Relaxed crystal structures

Y4HfN5 (I4/m), relaxed in r2SCAN+rVV10:
{"group": "I4/m", "cell": {"a": 7.581, "c": 4.798}, "sites": [["Y", "8h", 0.2007, 0.3998, 0], ["Hf", "2a", 0, 0, 0], ["N", "2b", 0, 0, 0.5], ["N", "8h", 0.0944, 0.7159, 0]]}

MgHf3N4 (Pm-3m), relaxed in r2SCAN+rVV10:
{"group": "Pm-3m", "cell": {"a": 4.476}, "sites": [["Mg", "1a", 0, 0, 0], ["Hf", "3c", 0, 0.5, 0.5], ["N", "1b", 0.5, 0.5, 0.5], ["N", "3d", 0.5, 0, 0]]}

CeHf2N4 (Cmcm), relaxed in r2SCAN+rVV10:
{"group": "Cmcm", "cell": {"a": 3.206, "b": 10.555, "c": 10.575}, "sites": [["Ce", "4c", 0, 0.1095, 0.25], ["Hf", "8f", 0, 0.3665, 0.0673], ["N", "4a", 0, 0, 0], ["N", "4c", 0, 0.4576, 0.25], ["N", "8f", 0, 0.2666, 0.614]]}

CeHf2N4 (Pnma), relaxed in r2SCAN+rVV10:
{"group": "Pnma", "cell": {"a": 9.638, "b": 3.241, "c": 11.353}, "sites": [["Ce", "4c", 0.7547, 0.25, 0.6501], ["Hf", "4c", 0.4229, 0.25, 0.1116], ["Hf", "4c", 0.4225, 0.25, 0.6092], ["N", "4c", 0.2107, 0.25, 0.1772], ["N", "4c", 0.1302, 0.25, 0.4705], ["N", "4c", 0.5193, 0.25, 0.7845], ["N", "4c", 0.4211, 0.25, 0.4203]]}

AlHf4N3 (P63/mmc), relaxed in r2SCAN+rVV10:
{"group": "P6_3/mmc", "cell": {"a": 3.179, "c": 24.711}, "sites": [["Al", "2c", "1/3", "2/3", 0.25], ["Hf", "4e", 0, 0, 0.1578], ["Hf", "4f", "1/3", "2/3", 0.0549], ["N", "2a", 0, 0, 0], ["N", "4f", "1/3", "2/3", 0.6049]]}
